Relaxed structures from a DFT study of SiH2I adsorbed on Si-terminated CoSi2(111)

They can include metastable forms and reference structures, such as a clean host or a free molecule. Learned potentials proposed many of the starting structures, and made any amorphous part.

A slab (Co36H2ISi73), relaxed in rev-vdW-DF2 with the first 54 atoms held:
112
Lattice="11.3475 0 0 -5.6737 9.8272 0 0 0 27.5" pbc="T T F"
Si 0 2.184 6
Si 3.783 2.184 6
Si 7.565 2.184 6
Si -1.891 5.46 6
Si 1.891 5.46 6
Si 5.674 5.46 6
Si -3.782 8.735 6
Si 0 8.735 6
Si 3.783 8.735 6
Co 1.891 1.092 6.772
Co 5.674 1.092 6.772
Co 9.456 1.092 6.772
Co 0 4.368 6.772
Co 3.783 4.368 6.772
Co 7.565 4.368 6.772
Co -1.891 7.643 6.772
Co 1.891 7.643 6.772
Co 5.674 7.643 6.772
Si 0 0 7.544
Si 3.783 0 7.544
Si 7.565 0 7.544
Si -1.891 3.276 7.544
Si 1.891 3.276 7.544
Si 5.674 3.276 7.544
Si -3.783 6.552 7.544
Si 0 6.552 7.544
Si 3.783 6.552 7.544
Si 1.891 1.092 9.088
Si 5.674 1.092 9.088
Si 9.456 1.092 9.088
Si 0 4.368 9.088
Si 3.783 4.368 9.088
Si 7.565 4.368 9.088
Si -1.891 7.643 9.088
Si 1.891 7.643 9.088
Si 5.674 7.643 9.088
Co 0 0 9.861
Co 3.783 0 9.861
Co 7.565 0 9.861
Co -1.891 3.276 9.861
Co 1.891 3.276 9.861
Co 5.674 3.276 9.861
Co -3.783 6.552 9.861
Co 0 6.552 9.861
Co 3.783 6.552 9.861
Si 0 2.184 10.633
Si 3.783 2.184 10.633
Si 7.565 2.184 10.633
Si -1.891 5.46 10.633
Si 1.891 5.46 10.633
Si 5.674 5.46 10.633
Si -3.782 8.735 10.633
Si 0 8.735 10.633
Si 3.783 8.735 10.633
Si -1.86 3.257 12.188
Si 1.923 3.264 12.195
Si 5.706 3.257 12.188
Si -3.751 6.535 12.188
Si 0.033 6.536 12.191
Si 3.814 6.534 12.191
Si -5.649 9.8 12.196
Si -1.853 9.801 12.197
Si 1.922 9.805 12.192
Co 0.029 2.163 12.932
Co 3.812 2.163 12.933
Co 7.595 2.167 12.932
Co -1.864 5.444 12.929
Co 5.705 5.445 12.929
Co 1.92 5.456 12.949
Co -3.753 8.716 12.939
Co 3.8 8.711 12.95
Co 0.039 8.713 12.951
Si 1.915 1.077 13.713
Si 5.7 1.077 13.712
Si 9.479 1.076 13.711
Si 0.022 4.354 13.698
Si 3.808 4.355 13.699
Si 7.589 4.354 13.701
Si -1.865 7.628 13.719
Si 5.695 7.628 13.718
Si 1.915 7.628 13.768
Si 0.02 2.165 15.247
Si 3.81 2.165 15.248
Si 7.589 2.185 15.239
Si -1.884 5.439 15.236
Si 5.713 5.439 15.236
Si 1.915 5.454 15.27
Si -3.758 8.718 15.256
Si 0.034 8.713 15.266
Si 3.793 8.712 15.266
Co 1.913 1.08 16.02
Co 5.697 1.072 16.015
Co 9.476 1.072 16.014
Co 0.018 4.353 15.99
Co 3.808 4.353 15.992
Co 7.587 4.355 16.008
Co -1.864 7.629 16.028
Co 5.691 7.63 16.026
Co 1.912 7.619 16.177
Si 7.583 0.041 16.677
Si -1.875 3.265 16.695
Si 1.908 3.267 16.682
Si 5.692 3.266 16.697
Si -3.767 6.536 16.71
Si -0.027 6.505 16.683
Si 3.846 6.506 16.683
Si -5.652 9.82 16.694
Si -1.882 9.821 16.7
Si 1.905 7.751 18.501
H 0.7 8.409 19.105
H 3.119 8.389 19.111
I 1.882 5.527 19.746

A slab (Co36H2ISi73), relaxed in rev-vdW-DF2 with the first 54 atoms held:
112
Lattice="11.3475 0 0 -5.6737 9.8272 0 0 0 27.5" pbc="T T F"
Si 0 2.184 6
Si 3.783 2.184 6
Si 7.565 2.184 6
Si -1.891 5.46 6
Si 1.891 5.46 6
Si 5.674 5.46 6
Si -3.782 8.735 6
Si 0 8.735 6
Si 3.783 8.735 6
Co 1.891 1.092 6.772
Co 5.674 1.092 6.772
Co 9.456 1.092 6.772
Co 0 4.368 6.772
Co 3.783 4.368 6.772
Co 7.565 4.368 6.772
Co -1.891 7.643 6.772
Co 1.891 7.643 6.772
Co 5.674 7.643 6.772
Si 0 0 7.544
Si 3.783 0 7.544
Si 7.565 0 7.544
Si -1.891 3.276 7.544
Si 1.891 3.276 7.544
Si 5.674 3.276 7.544
Si -3.783 6.552 7.544
Si 0 6.552 7.544
Si 3.783 6.552 7.544
Si 1.891 1.092 9.088
Si 5.674 1.092 9.088
Si 9.456 1.092 9.088
Si 0 4.368 9.088
Si 3.783 4.368 9.088
Si 7.565 4.368 9.088
Si -1.891 7.643 9.088
Si 1.891 7.643 9.088
Si 5.674 7.643 9.088
Co 0 0 9.861
Co 3.783 0 9.861
Co 7.565 0 9.861
Co -1.891 3.276 9.861
Co 1.891 3.276 9.861
Co 5.674 3.276 9.861
Co -3.783 6.552 9.861
Co 0 6.552 9.861
Co 3.783 6.552 9.861
Si 0 2.184 10.633
Si 3.783 2.184 10.633
Si 7.565 2.184 10.633
Si -1.891 5.46 10.633
Si 1.891 5.46 10.633
Si 5.674 5.46 10.633
Si -3.782 8.735 10.633
Si 0 8.735 10.633
Si 3.783 8.735 10.633
Si -1.862 3.268 12.196
Si 1.924 3.257 12.188
Si 5.708 3.256 12.188
Si -3.749 6.535 12.192
Si 0.03 6.534 12.192
Si 3.815 6.532 12.188
Si -5.635 9.805 12.195
Si -1.859 9.806 12.192
Si 1.913 9.806 12.196
Co 0.028 2.169 12.932
Co 3.816 2.167 12.929
Co 7.593 2.168 12.938
Co 1.921 5.442 12.931
Co 5.705 5.439 12.929
Co -1.863 5.456 12.95
Co 0.017 8.712 12.95
Co 3.81 8.719 12.932
Co -3.743 8.713 12.951
Si 1.918 1.08 13.699
Si 5.697 1.076 13.718
Si 9.48 1.078 13.712
Si 0.024 4.356 13.71
Si 3.808 4.353 13.7
Si 7.59 4.356 13.718
Si 1.913 7.628 13.71
Si 5.698 7.626 13.7
Si -1.868 7.63 13.768
Si 0.022 2.174 15.248
Si 3.809 2.187 15.236
Si 1.929 5.438 15.238
Si 5.685 5.435 15.236
Si 3.802 8.721 15.248
Si 7.586 2.172 15.255
Si -1.87 5.461 15.266
Si -3.751 8.717 15.271
Si 0.01 8.716 15.266
Co 1.914 1.083 15.993
Co 5.693 1.075 16.027
Co 9.479 1.079 16.018
Co 0.017 4.359 16.012
Co 3.805 4.355 16.007
Co 7.589 4.36 16.027
Co 1.908 7.633 16.012
Co 5.693 7.628 15.994
Co -1.879 7.636 16.177
Si 3.794 0.045 16.683
Si -1.874 3.26 16.694
Si 1.908 3.268 16.695
Si 5.687 3.268 16.709
Si 0.065 6.514 16.673
Si 3.798 6.541 16.696
Si 7.531 6.519 16.684
Si -5.658 9.817 16.686
Si 1.914 9.82 16.694
Si -1.762 7.574 18.502
H -1.8 6.202 19.11
H -0.591 8.296 19.102
I -3.681 8.686 19.753

A slab (Co36H2ISi73), relaxed in rev-vdW-DF2 with the first 54 atoms held:
112
Lattice="11.3475 0 0 -5.6737 9.8272 0 0 0 27.5" pbc="T T F"
Si 0 2.184 6
Si 3.783 2.184 6
Si 7.565 2.184 6
Si -1.891 5.46 6
Si 1.891 5.46 6
Si 5.674 5.46 6
Si -3.782 8.735 6
Si 0 8.735 6
Si 3.783 8.735 6
Co 1.891 1.092 6.772
Co 5.674 1.092 6.772
Co 9.456 1.092 6.772
Co 0 4.368 6.772
Co 3.783 4.368 6.772
Co 7.565 4.368 6.772
Co -1.891 7.643 6.772
Co 1.891 7.643 6.772
Co 5.674 7.643 6.772
Si 0 0 7.544
Si 3.783 0 7.544
Si 7.565 0 7.544
Si -1.891 3.276 7.544
Si 1.891 3.276 7.544
Si 5.674 3.276 7.544
Si -3.783 6.552 7.544
Si 0 6.552 7.544
Si 3.783 6.552 7.544
Si 1.891 1.092 9.088
Si 5.674 1.092 9.088
Si 9.456 1.092 9.088
Si 0 4.368 9.088
Si 3.783 4.368 9.088
Si 7.565 4.368 9.088
Si -1.891 7.643 9.088
Si 1.891 7.643 9.088
Si 5.674 7.643 9.088
Co 0 0 9.861
Co 3.783 0 9.861
Co 7.565 0 9.861
Co -1.891 3.276 9.861
Co 1.891 3.276 9.861
Co 5.674 3.276 9.861
Co -3.783 6.552 9.861
Co 0 6.552 9.861
Co 3.783 6.552 9.861
Si 0 2.184 10.633
Si 3.783 2.184 10.633
Si 7.565 2.184 10.633
Si -1.891 5.46 10.633
Si 1.891 5.46 10.633
Si 5.674 5.46 10.633
Si -3.782 8.735 10.633
Si 0 8.735 10.633
Si 3.783 8.735 10.633
Si -1.86 3.261 12.192
Si 1.918 3.259 12.193
Si 5.703 3.258 12.189
Si -3.747 6.53 12.196
Si 0.026 6.529 12.187
Si 3.802 6.528 12.196
Si -5.641 9.823 12.194
Si -1.863 9.805 12.187
Si 1.924 9.806 12.188
Co 0.026 2.182 12.949
Co 3.809 2.164 12.928
Co 7.592 2.164 12.93
Co 5.7 5.442 12.937
Co -3.756 8.721 12.934
Co 0.029 8.716 12.93
Co 3.817 8.721 12.928
Co -1.858 5.437 12.953
Co 1.903 5.436 12.957
Si 1.913 1.082 13.714
Si 5.695 1.08 13.699
Si 9.48 1.079 13.712
Si 3.8 4.351 13.702
Si 7.587 4.35 13.708
Si -1.865 7.63 13.705
Si 1.915 7.631 13.697
Si 5.698 7.63 13.71
Si 0.019 4.358 13.767
Si 3.812 2.165 15.236
Si 7.572 2.161 15.237
Si -3.757 8.726 15.248
Si 3.811 8.723 15.24
Si 0.021 8.758 15.231
Si 0.017 2.184 15.264
Si -1.872 5.449 15.268
Si 1.891 5.447 15.282
Si 5.695 5.444 15.253
Co 1.904 1.084 16.02
Co 5.689 1.088 16.01
Co 9.479 1.075 16.019
Co 3.792 4.357 15.999
Co 7.584 4.351 16.012
Co -1.862 7.636 16.005
Co 1.916 7.644 15.989
Co 5.701 7.632 16.016
Co -0.001 4.361 16.175
Si 1.947 3.236 16.68
Si 9.417 3.218 16.674
Si 5.681 3.271 16.698
Si -3.764 6.545 16.689
Si 3.801 6.549 16.672
Si 0.039 6.638 16.71
Si -5.659 9.812 16.694
Si -1.878 9.825 16.696
Si 1.903 9.823 16.686
Si -0.167 4.758 18.353
H 0.135 6.405 18.424
H -1.416 4.858 19.174
I 1.583 4.004 19.967

A slab (Co36H2ISi73), relaxed in rev-vdW-DF2 with the first 54 atoms held:
112
Lattice="11.3475 0 0 -5.6737 9.8272 0 0 0 27.5" pbc="T T F"
Si 0 2.184 6
Si 3.783 2.184 6
Si 7.565 2.184 6
Si -1.891 5.46 6
Si 1.891 5.46 6
Si 5.674 5.46 6
Si -3.782 8.735 6
Si 0 8.735 6
Si 3.783 8.735 6
Co 1.891 1.092 6.772
Co 5.674 1.092 6.772
Co 9.456 1.092 6.772
Co 0 4.368 6.772
Co 3.783 4.368 6.772
Co 7.565 4.368 6.772
Co -1.891 7.643 6.772
Co 1.891 7.643 6.772
Co 5.674 7.643 6.772
Si 0 0 7.544
Si 3.783 0 7.544
Si 7.565 0 7.544
Si -1.891 3.276 7.544
Si 1.891 3.276 7.544
Si 5.674 3.276 7.544
Si -3.783 6.552 7.544
Si 0 6.552 7.544
Si 3.783 6.552 7.544
Si 1.891 1.092 9.088
Si 5.674 1.092 9.088
Si 9.456 1.092 9.088
Si 0 4.368 9.088
Si 3.783 4.368 9.088
Si 7.565 4.368 9.088
Si -1.891 7.643 9.088
Si 1.891 7.643 9.088
Si 5.674 7.643 9.088
Co 0 0 9.861
Co 3.783 0 9.861
Co 7.565 0 9.861
Co -1.891 3.276 9.861
Co 1.891 3.276 9.861
Co 5.674 3.276 9.861
Co -3.783 6.552 9.861
Co 0 6.552 9.861
Co 3.783 6.552 9.861
Si 0 2.184 10.633
Si 3.783 2.184 10.633
Si 7.565 2.184 10.633
Si -1.891 5.46 10.633
Si 1.891 5.46 10.633
Si 5.674 5.46 10.633
Si -3.782 8.735 10.633
Si 0 8.735 10.633
Si 3.783 8.735 10.633
Si -1.86 3.258 12.19
Si 1.922 3.257 12.193
Si 5.706 3.256 12.193
Si -3.749 6.533 12.193
Si 0.033 6.533 12.193
Si 3.813 6.534 12.178
Si -5.642 9.81 12.193
Si -1.857 9.807 12.188
Si 1.924 9.808 12.193
Co 0.026 2.169 12.946
Co 3.811 2.159 12.928
Co 7.595 2.166 12.945
Co -1.86 5.442 12.945
Co 1.919 5.442 12.948
Co 5.704 5.442 12.949
Co -3.747 8.723 12.928
Co 0.025 8.721 12.932
Co 3.811 8.72 12.948
Si 1.915 1.079 13.71
Si 5.698 1.078 13.713
Si 9.479 1.079 13.716
Si 3.806 4.347 13.685
Si 0.023 4.354 13.716
Si 7.591 4.352 13.705
Si -1.867 7.63 13.712
Si 1.91 7.633 13.698
Si 5.703 7.633 13.685
Si 3.806 2.156 15.239
Si -3.746 8.729 15.239
Si 0.012 8.728 15.246
Si 0.026 2.169 15.264
Si 7.587 2.166 15.263
Si -1.864 5.45 15.263
Si 1.916 5.45 15.271
Si 5.699 5.445 15.275
Si 3.803 8.719 15.271
Co 1.918 1.076 16.016
Co 5.69 1.078 16.02
Co 9.478 1.076 16.025
Co 3.802 4.333 15.964
Co 0.025 4.357 16.025
Co 7.59 4.354 16.006
Co -1.871 7.636 16.02
Co 1.893 7.642 15.986
Co 5.713 7.644 15.964
Si -1.874 3.266 16.685
Si 1.916 3.258 16.674
Si 5.682 3.265 16.676
Si 0.012 6.55 16.684
Si 3.807 6.538 16.66
Si -3.769 6.55 16.676
Si -5.646 9.815 16.674
Si -1.877 9.819 16.71
Si 1.899 9.818 16.684
Si 3.705 6.587 18.995
H 2.502 5.856 19.494
H 3.726 7.992 19.504
I 5.688 5.449 19.977
